Relaxed point defects in InAl2N3 (Cmc21)

Each is one defect in a periodic cell, named by the atoms that it adds and removes. Nearby atoms may have rearranged, and its site needn't be the most stable one. Unless it was free, the lattice is the bulk crystal's, which may come from another functional.

Sb in place of one In atom (Al24In11N36Sb, charge +2), loosely relaxed in r2SCAN:
72
Lattice="9.7598 0 0 0 0 10.3982 4.8799 -8.4179 5.1991" pbc="T T T"
N 3.075 -0.827 0.677
N 6.688 -0.827 0.676
In 4.884 -3.787 2.582
Al 8.092 -3.722 2.564
Al 11.435 -3.722 2.565
Al 3.211 -0.914 2.573
Al 6.556 -0.915 2.571
In 9.764 -1.025 2.672
N 9.764 -4.481 3.006
N 4.884 -1.668 3.009
N 3.081 -4.773 3.271
N 6.687 -4.773 3.271
N 1.815 -1.978 3.274
N 7.953 -1.979 3.274
Al 8.123 -7.53 5.15
Al 11.401 -7.53 5.149
Al 3.224 -4.652 5.145
Al 6.541 -4.652 5.145
Sb 4.884 -7.429 5.209
In 9.763 -4.603 5.185
Al 1.693 -1.901 5.172
Al 8.074 -1.899 5.172
In 4.881 -1.794 5.194
N 9.762 -6.731 5.627
N 4.882 -3.935 5.616
N 9.763 -1.135 5.604
N 6.591 -6.498 5.837
N 12.935 -6.499 5.835
N 7.948 -3.662 5.877
N 11.576 -3.662 5.878
N 3.074 -0.836 5.873
N 6.691 -0.835 5.872
In 9.765 -6.605 7.822
Al 6.552 -6.534 7.811
Al 12.976 -6.534 7.81
In 4.884 -3.796 7.804
Al 8.088 -3.731 7.772
Al 11.439 -3.732 7.774
In 9.764 -1.049 7.767
Al 3.214 -0.918 7.761
Al 6.553 -0.918 7.76
N 4.884 -7.306 8.183
N 9.763 -4.477 8.209
N 4.884 -1.672 8.213
N 7.95 -7.581 8.469
N 11.579 -7.582 8.468
N 3.079 -4.789 8.469
N 6.689 -4.789 8.469
N 1.808 -1.971 8.47
N 7.959 -1.97 8.469
Al 8.084 -7.507 10.372
Al 11.441 -7.506 10.371
In 4.883 -7.419 10.376
Al 3.207 -4.69 10.371
Al 6.557 -4.691 10.371
In 9.762 -4.616 10.388
Al 1.714 -1.887 10.351
Al 8.05 -1.886 10.35
In 4.881 -1.813 10.395
N 9.762 -6.745 10.8
N 4.882 -3.935 10.803
N 9.762 -1.009 10.802
N 6.671 -6.452 11.092
N 12.855 -6.453 11.091
N 7.968 -3.621 11.068
N 11.556 -3.621 11.068
In 9.764 -6.605 12.978
Al 6.592 -6.511 12.978
Al 12.935 -6.51 12.977
N 4.883 -7.29 13.561
N 7.96 -7.586 13.675
N 11.567 -7.585 13.674

Sb in place of one In atom (Al24In11N36Sb), loosely relaxed in r2SCAN:
72
Lattice="9.7598 0 0 0 0 10.3982 4.8799 -8.4179 5.1991" pbc="T T T"
N 3.065 -0.836 0.684
N 6.697 -0.833 0.685
In 4.881 -3.806 2.61
Al 8.083 -3.722 2.586
Al 11.438 -3.722 2.587
In 9.762 -1.015 2.591
Al 3.205 -0.914 2.58
Al 6.558 -0.915 2.581
N 9.761 -4.476 3.028
N 4.881 -1.675 3.018
N 3.075 -4.778 3.293
N 6.688 -4.779 3.291
N 1.811 -1.969 3.288
N 7.952 -1.97 3.288
Al 8.104 -7.504 5.176
Al 11.412 -7.499 5.179
Al 3.18 -4.66 5.184
Al 6.575 -4.664 5.181
In 9.76 -4.612 5.217
Al 1.673 -1.871 5.179
Al 8.087 -1.873 5.179
In 4.88 -1.805 5.207
Sb 4.874 -7.441 5.255
N 9.755 -6.746 5.62
N 4.878 -3.941 5.623
N 9.76 -1.117 5.626
N 6.789 -6.382 5.907
N 12.712 -6.369 5.917
N 7.964 -3.611 5.887
N 11.552 -3.606 5.889
N 3.079 -0.83 5.888
N 6.682 -0.831 5.89
In 9.764 -6.609 7.804
Al 6.578 -6.516 7.788
Al 12.939 -6.512 7.79
In 4.881 -3.804 7.81
Al 8.085 -3.722 7.777
Al 11.437 -3.722 7.778
In 9.762 -1.018 7.809
Al 3.209 -0.917 7.78
Al 6.553 -0.917 7.781
N 4.879 -7.278 8.194
N 9.761 -4.478 8.223
N 4.881 -1.674 8.229
N 7.959 -7.587 8.493
N 11.564 -7.589 8.497
N 3.076 -4.771 8.496
N 6.687 -4.774 8.491
N 1.816 -1.977 8.483
N 7.947 -1.977 8.483
Al 8.091 -7.501 10.384
Al 11.43 -7.502 10.386
In 4.879 -7.421 10.39
Al 3.217 -4.71 10.385
Al 6.545 -4.711 10.382
In 9.76 -4.599 10.414
Al 1.703 -1.945 10.377
Al 8.062 -1.942 10.377
In 4.881 -1.809 10.415
N 9.76 -6.737 10.828
N 4.881 -3.942 10.825
N 9.764 -1.323 10.825
N 6.681 -6.457 11.083
N 12.839 -6.455 11.086
N 7.926 -3.674 11.096
N 11.591 -3.675 11.098
In 9.762 -6.606 13.011
Al 6.569 -6.523 12.975
Al 12.953 -6.521 12.978
N 4.882 -7.284 13.425
N 7.953 -7.587 13.683
N 11.57 -7.586 13.686

Sb in place of one In atom (Al24In11N36Sb, charge +1, atomic moments summing to 0.7 μB), loosely relaxed in r2SCAN:
72
Lattice="9.7598 0 0 0 0 10.3982 4.8799 -8.4179 5.1991" pbc="T T T"
N 3.07 -0.834 0.686
N 6.689 -0.832 0.685
In 4.882 -3.798 2.604
Al 8.087 -3.721 2.581
Al 11.433 -3.722 2.581
In 9.762 -1.015 2.639
Al 3.206 -0.915 2.582
Al 6.555 -0.915 2.582
N 9.76 -4.48 3.024
N 4.881 -1.672 3.019
N 3.075 -4.775 3.288
N 6.688 -4.775 3.288
N 1.81 -1.974 3.286
N 7.952 -1.973 3.285
Al 8.115 -7.517 5.17
Al 11.403 -7.516 5.171
Sb 4.879 -7.429 5.249
Al 3.201 -4.657 5.17
Al 6.556 -4.658 5.17
In 9.759 -4.608 5.208
Al 1.681 -1.887 5.18
Al 8.079 -1.887 5.18
In 4.879 -1.8 5.206
N 9.758 -6.737 5.633
N 4.879 -3.937 5.626
N 9.76 -1.126 5.619
N 6.703 -6.435 5.88
N 12.812 -6.432 5.881
N 7.954 -3.635 5.889
N 11.562 -3.635 5.889
N 3.074 -0.835 5.886
N 6.686 -0.834 5.887
In 9.762 -6.608 7.822
Al 6.564 -6.527 7.806
Al 12.957 -6.524 7.806
In 4.881 -3.804 7.814
Al 8.085 -3.728 7.781
Al 11.436 -3.728 7.782
In 9.761 -1.032 7.79
Al 3.21 -0.919 7.776
Al 6.552 -0.919 7.777
N 4.88 -7.289 8.203
N 9.761 -4.478 8.223
N 4.881 -1.676 8.226
N 7.953 -7.586 8.489
N 11.57 -7.586 8.49
N 3.074 -4.782 8.49
N 6.688 -4.782 8.489
N 1.81 -1.974 8.48
N 7.952 -1.975 8.481
Al 8.084 -7.505 10.386
Al 11.435 -7.505 10.386
In 4.88 -7.417 10.393
Al 3.209 -4.701 10.386
Al 6.551 -4.702 10.385
In 9.759 -4.614 10.406
Al 1.707 -1.914 10.368
Al 8.054 -1.913 10.368
In 4.88 -1.814 10.409
N 9.759 -6.744 10.821
N 4.88 -3.94 10.822
N 9.761 -1.16 10.813
N 6.676 -6.455 11.101
N 12.844 -6.454 11.1
N 7.949 -3.646 11.087
N 11.568 -3.647 11.087
In 9.762 -6.607 13
Al 6.578 -6.518 12.99
Al 12.944 -6.517 12.989
N 4.881 -7.292 13.511
N 7.957 -7.588 13.686
N 11.566 -7.587 13.687

Sb in place of one In atom (Al24In11N36Sb, charge +2), relaxed in HSE06:
72
Lattice="9.7598 0 0 0 0 10.3982 4.8799 -8.4179 5.1991" pbc="T T T"
N 3.081 -0.83 0.675
N 6.683 -0.828 0.675
In 4.884 -3.787 2.579
Al 8.095 -3.723 2.564
Al 11.433 -3.723 2.565
Al 3.214 -0.915 2.574
Al 6.555 -0.915 2.574
In 9.764 -1.018 2.668
N 9.764 -4.49 3.011
N 4.885 -1.676 3.016
N 3.087 -4.772 3.268
N 6.68 -4.771 3.268
N 1.808 -1.974 3.271
N 7.961 -1.974 3.271
Al 3.226 -4.655 5.145
Al 6.537 -4.654 5.145
Al 8.123 -7.529 5.151
Al 11.401 -7.528 5.151
Sb 4.882 -7.426 5.202
In 9.762 -4.604 5.182
Al 1.69 -1.901 5.172
Al 8.075 -1.9 5.172
In 4.882 -1.795 5.192
N 9.761 -6.726 5.631
N 4.881 -3.93 5.62
N 9.762 -1.128 5.611
N 6.569 -6.51 5.829
N 12.956 -6.511 5.828
N 7.952 -3.667 5.874
N 11.571 -3.667 5.874
N 3.079 -0.839 5.871
N 6.686 -0.838 5.871
In 9.764 -6.604 7.818
Al 6.549 -6.536 7.811
Al 12.981 -6.535 7.81
In 4.884 -3.796 7.801
Al 8.09 -3.732 7.773
Al 11.439 -3.732 7.773
In 9.764 -1.05 7.765
Al 3.217 -0.919 7.762
Al 6.552 -0.918 7.762
N 4.885 -7.31 8.196
N 9.764 -4.483 8.214
N 4.885 -1.679 8.22
N 7.955 -7.578 8.465
N 11.574 -7.576 8.465
N 3.086 -4.787 8.465
N 6.682 -4.786 8.465
N 1.802 -1.966 8.469
N 7.966 -1.967 8.469
Al 8.085 -7.506 10.372
Al 11.44 -7.505 10.371
In 4.882 -7.421 10.381
Al 3.207 -4.69 10.371
Al 6.556 -4.69 10.371
In 9.761 -4.619 10.385
Al 1.711 -1.883 10.353
Al 8.052 -1.883 10.353
In 4.881 -1.814 10.393
N 9.762 -6.74 10.807
N 4.881 -3.93 10.809
N 9.761 -0.984 10.803
N 6.665 -6.454 11.091
N 12.86 -6.455 11.09
N 7.974 -3.622 11.064
N 11.549 -3.622 11.064
In 9.765 -6.606 12.976
Al 6.59 -6.512 12.979
Al 12.939 -6.512 12.978
N 4.885 -7.301 13.578
N 7.964 -7.582 13.673
N 11.564 -7.581 13.674

Sb in place of one In atom (Al24In11N36Sb, charge +1, atomic moments summing to 0.7 μB), relaxed in HSE06:
72
Lattice="9.7598 0 0 0 0 10.3982 4.8799 -8.4179 5.1991" pbc="T T T"
N 3.075 -0.835 0.685
N 6.684 -0.833 0.685
In 4.882 -3.797 2.601
Al 8.09 -3.724 2.582
Al 11.433 -3.723 2.582
In 9.762 -1.014 2.633
Al 3.209 -0.916 2.585
Al 6.554 -0.916 2.585
N 9.762 -4.488 3.03
N 4.882 -1.679 3.027
N 3.083 -4.773 3.284
N 6.68 -4.773 3.285
N 1.803 -1.97 3.284
N 7.959 -1.971 3.284
Al 8.114 -7.515 5.171
Al 11.403 -7.513 5.172
Sb 4.878 -7.434 5.246
Al 3.202 -4.66 5.17
Al 6.555 -4.661 5.17
In 9.759 -4.61 5.205
Al 1.678 -1.886 5.183
Al 8.08 -1.887 5.183
In 4.879 -1.802 5.204
N 9.757 -6.733 5.637
N 4.878 -3.935 5.631
N 9.759 -1.118 5.628
N 6.685 -6.445 5.872
N 12.83 -6.443 5.873
N 7.96 -3.64 5.886
N 11.557 -3.639 5.886
N 3.08 -0.838 5.884
N 6.679 -0.837 5.885
In 9.762 -6.608 7.818
Al 6.563 -6.526 7.804
Al 12.96 -6.525 7.804
In 4.882 -3.803 7.811
Al 8.087 -3.727 7.782
Al 11.436 -3.727 7.782
In 9.761 -1.032 7.791
Al 3.213 -0.92 7.777
Al 6.55 -0.919 7.778
N 4.881 -7.296 8.204
N 9.762 -4.485 8.228
N 4.882 -1.683 8.233
N 7.958 -7.582 8.486
N 11.565 -7.581 8.487
N 3.081 -4.778 8.486
N 6.682 -4.779 8.486
N 1.804 -1.969 8.48
N 7.959 -1.97 8.481
Al 8.085 -7.504 10.386
Al 11.433 -7.503 10.386
In 4.879 -7.419 10.39
Al 3.209 -4.699 10.386
Al 6.55 -4.7 10.386
In 9.759 -4.614 10.404
Al 1.701 -1.91 10.37
Al 8.057 -1.91 10.371
In 4.879 -1.814 10.407
N 9.758 -6.737 10.826
N 4.879 -3.934 10.828
N 9.759 -1.14 10.816
N 6.667 -6.457 11.097
N 12.851 -6.457 11.097
N 7.955 -3.647 11.084
N 11.562 -3.647 11.085
In 9.762 -6.606 12.997
Al 6.575 -6.519 12.989
Al 12.948 -6.519 12.989
N 4.882 -7.301 13.533
N 7.961 -7.585 13.684
N 11.562 -7.583 13.685

Sb in place of one In atom (Al24In11N36Sb), loosely relaxed in HSE06:
72
Lattice="9.7598 0 0 0 0 10.3982 4.8799 -8.4179 5.1991" pbc="T T T"
N 3.073 -0.842 0.68
N 6.688 -0.833 0.682
In 4.88 -3.804 2.606
Al 8.089 -3.725 2.586
Al 11.438 -3.721 2.587
In 9.76 -1.016 2.586
Al 3.209 -0.918 2.58
Al 6.562 -0.914 2.583
N 9.765 -4.483 3.04
N 4.886 -1.68 3.022
N 3.082 -4.776 3.29
N 6.68 -4.773 3.289
N 1.804 -1.964 3.287
N 7.959 -1.97 3.289
Al 8.093 -7.502 5.176
Al 11.415 -7.494 5.179
Al 3.177 -4.662 5.184
Al 6.574 -4.665 5.183
In 9.76 -4.623 5.221
Al 1.671 -1.869 5.18
Al 8.083 -1.874 5.183
In 4.881 -1.809 5.202
Sb 4.874 -7.443 5.261
N 9.75 -6.753 5.619
N 4.876 -3.939 5.626
N 9.756 -1.114 5.633
N 6.765 -6.391 5.901
N 12.732 -6.378 5.911
N 7.971 -3.616 5.886
N 11.544 -3.608 5.886
N 3.087 -0.833 5.884
N 6.673 -0.829 5.887
In 9.761 -6.604 7.794
Al 6.579 -6.514 7.787
Al 12.945 -6.515 7.788
In 4.881 -3.803 7.806
Al 8.089 -3.726 7.779
Al 11.44 -3.723 7.779
In 9.761 -1.017 7.809
Al 3.212 -0.921 7.779
Al 6.558 -0.916 7.782
N 4.883 -7.289 8.195
N 9.766 -4.484 8.233
N 4.887 -1.678 8.232
N 7.966 -7.586 8.488
N 11.557 -7.582 8.491
N 3.085 -4.77 8.493
N 6.679 -4.769 8.49
N 1.809 -1.971 8.481
N 7.955 -1.976 8.484
Al 8.088 -7.499 10.382
Al 11.428 -7.496 10.384
In 4.88 -7.425 10.391
Al 3.212 -4.71 10.386
Al 6.544 -4.708 10.384
In 9.76 -4.595 10.417
Al 1.691 -1.937 10.38
Al 8.066 -1.938 10.382
In 4.883 -1.817 10.409
N 9.756 -6.731 10.83
N 4.877 -3.94 10.831
N 9.76 -1.302 10.833
N 6.672 -6.459 11.081
N 12.847 -6.46 11.084
N 7.932 -3.675 11.095
N 11.585 -3.672 11.095
In 9.76 -6.601 13.003
Al 6.567 -6.52 12.976
Al 12.963 -6.523 12.978
N 4.887 -7.291 13.451
N 7.958 -7.586 13.679
N 11.565 -7.578 13.682

Ge in place of one Al atom (Al23GeIn12N36, charge -1), relaxed in r2SCAN:
72
Lattice="9.7598 0 0 0 0 10.3982 4.8799 -8.4179 5.1991" pbc="T T T"
N 3.059 -0.819 0.683
N 6.709 -0.823 0.68
In 4.888 -3.793 2.598
Al 8.09 -3.722 2.569
Al 11.451 -3.721 2.567
In 9.767 -1.024 2.592
Al 3.211 -0.931 2.56
Al 6.575 -0.913 2.566
N 9.772 -4.465 2.999
N 4.892 -1.642 3.006
N 3.076 -4.78 3.279
N 6.708 -4.787 3.282
N 1.832 -1.976 3.28
N 7.95 -1.983 3.28
Al 8.108 -7.515 5.156
Al 11.446 -7.503 5.167
In 4.86 -7.437 5.165
Al 3.211 -4.694 5.166
Al 6.558 -4.671 5.159
In 9.77 -4.609 5.19
Al 1.685 -1.894 5.17
Al 8.087 -1.891 5.169
In 4.887 -1.796 5.198
N 9.766 -6.754 5.601
N 4.885 -3.945 5.607
N 9.765 -1.152 5.6
N 6.7 -6.439 5.876
N 12.831 -6.436 5.88
N 7.946 -3.635 5.881
N 11.586 -3.633 5.88
N 3.063 -0.822 5.88
N 6.708 -0.825 5.882
In 9.818 -6.596 7.792
Ge 6.57 -6.524 7.766
Al 12.972 -6.506 7.761
In 4.869 -3.766 7.793
Al 8.113 -3.708 7.758
Al 11.447 -3.716 7.767
In 9.769 -1.008 7.795
Al 3.207 -0.907 7.769
Al 6.568 -0.909 7.769
N 4.904 -7.272 8.221
N 9.774 -4.464 8.213
N 4.888 -1.641 8.212
N 7.964 -7.579 8.475
N 11.622 -7.592 8.482
N 3.078 -4.777 8.475
N 6.71 -4.782 8.478
N 1.832 -1.976 8.477
N 7.945 -1.985 8.479
Al 8.094 -7.501 10.392
Al 11.449 -7.504 10.37
In 4.876 -7.427 10.441
Al 3.21 -4.693 10.367
Al 6.559 -4.693 10.393
In 9.77 -4.609 10.407
Al 1.683 -1.891 10.363
Al 8.086 -1.895 10.367
In 4.889 -1.8 10.402
N 9.768 -6.758 10.79
N 4.886 -3.946 10.796
N 9.763 -1.149 10.798
N 6.706 -6.437 11.073
N 12.821 -6.43 11.08
N 7.944 -3.634 11.079
N 11.589 -3.627 11.078
In 9.777 -6.609 12.989
Al 6.567 -6.523 12.965
Al 12.968 -6.518 12.966
N 4.891 -7.276 13.383
N 7.95 -7.58 13.677
N 11.595 -7.587 13.68

Ge in place of one Al atom (Al47GeIn24N72, charge +1), relaxed in r2SCAN:
144
Lattice="0 -11.2239 5.1991 9.7598 5.6119 5.1991 -9.7598 5.6119 5.1991" pbc="T T T"
In -0.003 -1.033 2.601
Al -1.685 1.905 2.567
Ge 1.672 1.89 2.574
N 0.001 -4.481 3.013
N 0.011 1.13 3.034
N -1.807 -1.976 3.279
N 1.809 -1.975 3.279
N -3.055 0.833 3.279
N 3.067 0.841 3.276
In -0.029 -10.244 5.171
Al -1.676 -7.5 5.17
Al 1.672 -7.477 5.166
Al -3.204 -4.698 5.172
Al 3.205 -4.695 5.173
In -0.001 -4.607 5.195
Al -1.679 -1.893 5.175
Al 1.678 -1.893 5.176
In -4.88 -1.806 5.2
In 4.886 -1.811 5.208
Al -6.555 0.914 5.173
Al -3.204 0.914 5.174
Al 3.206 0.917 5.202
Al 6.559 0.912 5.177
Al -8.085 3.719 5.169
Al -1.675 3.725 5.177
Al 1.672 3.722 5.202
Al 8.083 3.718 5.17
In -4.875 3.799 5.201
In 4.886 3.806 5.212
In -0.009 0.986 5.255
N 0.001 -6.745 5.625
N 0 -1.14 5.614
N -4.878 1.672 5.615
N 4.879 1.672 5.608
N 0.002 4.482 5.609
N -1.802 -9.251 5.88
N 1.8 -9.256 5.886
N 3.074 -6.451 5.88
N -3.071 -6.447 5.879
N -1.808 -3.641 5.878
N 1.808 -3.641 5.878
N -6.689 -0.835 5.879
N -3.071 -0.833 5.876
N 3.075 -0.833 5.873
N 6.69 -0.835 5.88
N -7.95 1.975 5.878
N -1.809 1.975 5.878
N 1.804 1.971 5.875
N 7.953 1.972 5.878
N -6.69 4.781 5.881
N -3.072 4.778 5.879
N 3.073 4.775 5.874
N 6.692 4.78 5.878
In -0.03 -6.579 7.8
Al -3.211 -6.526 7.772
Al 3.227 -6.519 7.762
In -4.88 -3.804 7.793
In 4.881 -3.805 7.804
Al -1.682 -3.719 7.772
Al 1.677 -3.722 7.772
In 0 -1.01 7.811
Al -6.555 -0.919 7.771
Al -3.204 -0.914 7.769
Al 3.205 -0.918 7.772
Al 6.556 -0.918 7.774
In -4.882 1.806 7.802
In 4.884 1.807 7.806
Al -8.082 1.882 7.77
Al -1.68 1.89 7.777
Al 1.677 1.889 7.778
Al 8.083 1.883 7.771
In -0.002 4.615 7.806
Al -6.556 4.672 7.762
Al -3.203 4.694 7.772
Al 3.205 4.695 7.773
Al 6.559 4.696 7.771
In -4.841 7.431 7.8
In 4.882 7.418 7.801
Al -1.669 7.502 7.773
Al 1.681 7.501 7.773
N -4.881 -7.286 8.217
N 4.881 -7.287 8.22
N -0.001 -4.471 8.221
N -4.879 -1.675 8.212
N 4.88 -1.676 8.214
N -0.001 1.128 8.203
N -4.883 3.949 8.22
N 4.883 3.941 8.209
N 0.004 6.745 8.212
N -1.807 -7.583 8.479
N 1.803 -7.59 8.475
N -6.692 -4.777 8.484
N -3.075 -4.779 8.478
N 3.066 -4.79 8.479
N 6.69 -4.779 8.479
N -7.953 -1.981 8.485
N -1.811 -1.974 8.477
N 1.812 -1.976 8.476
N 7.955 -1.975 8.479
N -6.688 0.829 8.48
N -3.076 0.834 8.478
N 3.074 0.832 8.472
N 6.688 0.831 8.477
N -1.809 3.639 8.477
N 1.807 3.639 8.473
N -3.066 6.442 8.481
N 3.077 6.443 8.478
Al -6.535 -4.711 10.365
Al -3.203 -4.699 10.37
Al 3.203 -4.697 10.373
Al 6.553 -4.697 10.371
In 0.002 -4.605 10.41
Al -1.678 -1.891 10.37
Al 1.681 -1.891 10.37
In -4.872 -1.806 10.389
In 4.879 -1.807 10.401
Al -3.205 0.915 10.372
Al 3.205 0.915 10.368
In -0.001 0.997 10.395
Al -1.675 3.721 10.37
Al 1.677 3.721 10.368
In 0.003 6.61 10.4
N -4.881 -3.939 10.824
N 4.88 -3.942 10.814
N 0.001 -1.136 10.803
N -4.881 1.67 10.817
N 4.88 1.673 10.809
N 0.001 4.478 10.81
N 0.001 10.092 10.822
N -1.811 -3.639 11.079
N 1.811 -3.638 11.079
N -3.073 -0.834 11.078
N 3.073 -0.831 11.078
N -1.807 1.971 11.074
N 1.808 1.972 11.072
In 0.002 -1.008 12.984
Al -3.199 -0.914 12.971
Al 3.202 -0.917 12.971
Al -1.678 1.891 12.965
Al 1.676 1.888 12.962
In -0.002 4.61 12.993
N 0.001 1.129 13.408
N -1.805 -1.973 13.677
N 1.806 -1.973 13.678

Ge in place of one Al atom (Al23GeIn12N36, charge +1), relaxed in HSE06:
72
Lattice="9.7598 0 0 0 0 10.3982 4.8799 -8.4179 5.1991" pbc="T T T"
N 3.076 -0.833 0.675
N 6.681 -0.832 0.675
In 4.877 -3.796 2.595
Al 8.087 -3.729 2.572
Al 11.44 -3.725 2.57
In 9.757 -1.03 2.592
Al 3.205 -0.936 2.56
Al 6.561 -0.917 2.57
N 9.764 -4.486 3.013
N 4.88 -1.665 3.02
N 3.085 -4.774 3.275
N 6.676 -4.777 3.279
N 1.802 -1.967 3.274
N 7.959 -1.975 3.274
Al 8.102 -7.512 5.164
Al 11.435 -7.499 5.169
In 4.853 -7.442 5.165
Al 3.204 -4.691 5.169
Al 6.549 -4.67 5.165
In 9.767 -4.615 5.187
Al 1.674 -1.89 5.173
Al 8.079 -1.892 5.172
In 4.882 -1.802 5.198
N 9.758 -6.739 5.626
N 4.879 -3.93 5.624
N 9.755 -1.134 5.614
N 6.67 -6.451 5.887
N 12.849 -6.448 5.874
N 7.963 -3.651 5.874
N 11.56 -3.641 5.874
N 3.078 -0.833 5.871
N 6.681 -0.834 5.875
In 9.802 -6.598 7.793
Ge 6.557 -6.526 7.77
Al 12.969 -6.515 7.764
In 4.854 -3.769 7.79
Al 8.109 -3.718 7.76
Al 11.437 -3.719 7.77
In 9.758 -1.012 7.793
Al 3.204 -0.913 7.771
Al 6.559 -0.913 7.772
N 4.906 -7.292 8.229
N 9.765 -4.49 8.222
N 4.883 -1.669 8.222
N 7.955 -7.568 8.466
N 11.585 -7.582 8.474
N 3.086 -4.775 8.472
N 6.675 -4.786 8.466
N 1.801 -1.967 8.471
N 7.953 -1.984 8.475
Al 8.084 -7.497 10.396
Al 11.439 -7.501 10.372
In 4.871 -7.433 10.44
Al 3.204 -4.692 10.371
Al 6.549 -4.693 10.395
In 9.765 -4.613 10.403
Al 1.673 -1.889 10.366
Al 8.077 -1.894 10.372
In 4.883 -1.805 10.397
N 9.758 -6.742 10.806
N 4.879 -3.929 10.812
N 9.755 -1.129 10.818
N 6.675 -6.447 11.07
N 12.841 -6.445 11.072
N 7.958 -3.648 11.071
N 11.561 -3.638 11.072
In 9.766 -6.609 12.99
Al 6.556 -6.527 12.971
Al 12.965 -6.524 12.969
N 4.883 -7.299 13.405
N 7.959 -7.576 13.676
N 11.564 -7.577 13.673

Ge in place of one Al atom (Al23GeIn12N36, atomic moments summing to 0.6 μB), relaxed in HSE06:
72
Lattice="9.7598 0 0 0 0 10.3982 4.8799 -8.4179 5.1991" pbc="T T T"
N 3.077 -0.826 0.676
N 6.695 -0.827 0.675
In 4.887 -3.793 2.593
Al 8.094 -3.725 2.57
Al 11.45 -3.722 2.568
In 9.766 -1.023 2.59
Al 3.213 -0.933 2.559
Al 6.573 -0.914 2.567
N 9.773 -4.478 3.008
N 4.891 -1.656 3.014
N 3.09 -4.774 3.274
N 6.692 -4.777 3.278
N 1.817 -1.968 3.274
N 7.963 -1.977 3.275
Al 8.11 -7.51 5.162
Al 11.443 -7.498 5.168
In 4.861 -7.439 5.164
Al 3.212 -4.689 5.167
Al 6.557 -4.668 5.161
In 9.772 -4.613 5.186
Al 1.684 -1.889 5.17
Al 8.088 -1.89 5.17
In 4.889 -1.798 5.194
N 9.766 -6.741 5.62
N 4.886 -3.932 5.618
N 9.764 -1.137 5.609
N 6.683 -6.444 5.884
N 12.849 -6.442 5.874
N 7.964 -3.644 5.875
N 11.572 -3.637 5.874
N 3.08 -0.828 5.874
N 6.694 -0.83 5.877
In 9.811 -6.598 7.792
Ge 6.568 -6.523 7.769
Al 12.977 -6.512 7.762
In 4.865 -3.767 7.789
Al 8.116 -3.714 7.759
Al 11.446 -3.716 7.768
In 9.767 -1.009 7.792
Al 3.212 -0.909 7.771
Al 6.568 -0.91 7.771
N 4.913 -7.282 8.226
N 9.774 -4.481 8.218
N 4.891 -1.659 8.218
N 7.962 -7.571 8.469
N 11.604 -7.584 8.476
N 3.089 -4.774 8.471
N 6.692 -4.783 8.468
N 1.817 -1.968 8.472
N 7.958 -1.983 8.474
Al 8.091 -7.497 10.395
Al 11.448 -7.5 10.37
In 4.879 -7.429 10.438
Al 3.211 -4.69 10.368
Al 6.557 -4.691 10.393
In 9.773 -4.61 10.4
Al 1.682 -1.887 10.364
Al 8.086 -1.893 10.369
In 4.892 -1.802 10.397
N 9.766 -6.746 10.8
N 4.886 -3.932 10.806
N 9.763 -1.133 10.81
N 6.69 -6.441 11.071
N 12.84 -6.438 11.073
N 7.961 -3.643 11.072
N 11.575 -3.632 11.073
In 9.775 -6.606 12.989
Al 6.567 -6.524 12.97
Al 12.972 -6.521 12.967
N 4.893 -7.29 13.397
N 7.964 -7.575 13.676
N 11.58 -7.578 13.674

Cl in place of one N atom (Al24ClIn12N35, charge +2), loosely relaxed in r2SCAN:
72
Lattice="9.7598 0 0 0 0 10.3982 4.8799 -8.4179 5.1991" pbc="T T T"
N 3.077 -0.824 0.678
N 6.685 -0.825 0.678
In 9.762 -1.446 2.492
In 4.882 -3.794 2.583
Al 8.042 -3.766 2.573
Al 11.482 -3.766 2.573
Al 3.219 -0.919 2.561
Al 6.543 -0.921 2.561
N 9.762 -4.447 3.001
N 4.881 -1.673 3.011
N 3.101 -4.785 3.287
N 6.663 -4.785 3.286
N 1.85 -2.002 3.288
N 7.914 -2.003 3.288
Al 8.11 -7.51 5.151
Al 11.412 -7.511 5.152
In 4.881 -7.427 5.164
Al 3.216 -4.669 5.162
Al 6.547 -4.669 5.161
In 9.761 -4.599 5.194
Al 1.687 -1.889 5.185
Al 8.075 -1.89 5.185
In 4.88 -1.798 5.194
N 9.761 -6.728 5.626
N 4.881 -3.929 5.621
N 9.761 -1.165 5.647
N 6.692 -6.441 5.84
N 12.829 -6.441 5.841
N 7.95 -3.642 5.878
N 11.572 -3.64 5.878
N 3.073 -0.821 5.871
N 6.689 -0.822 5.871
Al 6.863 -6.378 7.67
Al 12.663 -6.379 7.671
In 9.763 -6.595 7.806
In 4.884 -3.781 7.79
Al 8.097 -3.684 7.763
Al 11.429 -3.685 7.764
Al 3.222 -0.905 7.76
Al 6.543 -0.906 7.76
In 9.763 -1.083 7.869
N 9.763 -4.459 8.215
N 4.883 -1.672 8.21
Cl 4.883 -7.345 8.273
N 7.978 -7.582 8.475
N 11.548 -7.583 8.476
N 3.061 -4.75 8.475
N 6.706 -4.749 8.475
N 1.836 -1.964 8.479
N 7.929 -1.964 8.478
Al 8.093 -7.495 10.379
Al 11.429 -7.496 10.379
Al 3.208 -4.69 10.374
Al 6.555 -4.691 10.373
In 9.761 -4.596 10.403
Al 1.711 -1.893 10.356
Al 8.051 -1.893 10.356
In 4.88 -1.806 10.391
N 9.761 -6.727 10.799
N 4.882 -3.941 10.796
N 9.761 -1.143 10.778
In 4.881 -7.462 10.882
N 6.711 -6.429 11.096
N 12.81 -6.429 11.096
N 7.949 -3.632 11.082
N 11.574 -3.632 11.082
In 9.762 -6.597 12.98
Al 6.596 -6.516 13.002
Al 12.927 -6.516 13.003
N 4.882 -7.309 13.358
N 7.974 -7.581 13.673
N 11.55 -7.581 13.674
